Relaxed structures from a DFT study of ZrCl4 adsorbed on a free monolayer of MoS2, with one top S in 16 missing

They can include metastable forms and reference structures, such as a clean host or a free molecule. Learned potentials proposed many of the starting structures, and made any amorphous part.

A slab (Cl4Mo16S31Zr), relaxed in r2SCAN+rVV10 with the first atom held:
52
Lattice="12.6927 0 0 -6.3464 10.9922 0 0 0 24" pbc="T T F"
S 1.587 0.916 5.052
S 6.33 9.177 5
S 4.748 0.935 5.1
S 7.917 0.936 5.102
S 11.074 0.918 5.054
S -0.017 3.679 5.079
S 3.168 3.675 5.092
S 6.335 3.679 5.105
S 9.491 3.677 5.099
S -1.607 6.43 5.08
S 1.573 6.429 5.075
S 4.769 6.424 5.053
S 7.895 6.423 5.066
S -3.195 9.197 5.054
S -0.015 9.188 5.089
S 3.165 9.2 5.05
Mo -0.015 1.817 6.609
Mo 3.153 1.838 6.645
Mo 9.51 1.838 6.65
Mo -1.607 4.594 6.637
Mo 1.576 4.594 6.634
Mo 4.751 4.606 6.646
Mo -3.213 7.363 6.617
Mo -0.014 7.35 6.632
Mo 3.185 7.361 6.605
Mo 6.326 7.405 6.572
Mo -4.824 10.066 6.568
Mo -1.612 10.094 6.644
Mo 1.584 10.094 6.644
Mo 4.792 10.065 6.568
Mo 6.332 1.847 6.659
Mo 7.91 4.606 6.658
S 1.526 0.86 8.163
S 4.734 0.926 8.209
S 7.927 0.925 8.211
S 11.138 0.858 8.164
S -0.014 3.658 8.175
S 3.154 3.683 8.199
S 6.326 3.684 8.209
S 9.51 3.682 8.207
S -1.614 6.439 8.173
S 1.591 6.441 8.172
S 4.779 6.505 8.162
S 7.873 6.514 8.174
S -3.271 9.181 8.163
S -0.015 9.172 8.197
S 3.244 9.173 8.162
Cl 6.419 9.058 10.469
Cl 6.394 5.267 11.345
Cl -2.95 7.222 11.364
Zr 7.436 7.327 11.661
Cl 7.116 7.851 13.896
